Relaxed surfaces of Mg3Al2Se6 (R-3m)

Miller indices refer to the conventional cell with roughly a = 3.9 Å, c = 57.3 Å. A slab's termination, or an adsorbate's site, needn't be the most stable one. Unless it was free, the lattice is the bulk crystal's, which may come from another functional.

A (0001) slab (2 Al, 3 Mg and 6 Se atoms), relaxed in r2SCAN+rVV10:
11
Lattice="3.8704 0 0 -1.9352 3.3519 0 0 0 30.1483" pbc="T T F"
Se 0 0 7.16
Al 0 2.235 8.213
Se 0 2.235 10.497
Mg 1.935 1.117 11.913
Se 0 0 13.503
Mg 0 2.235 15.074
Se 1.935 1.117 16.645
Mg 0 0 18.235
Se 0 2.235 19.651
Al 0 2.235 21.935
Se 1.935 1.117 22.988
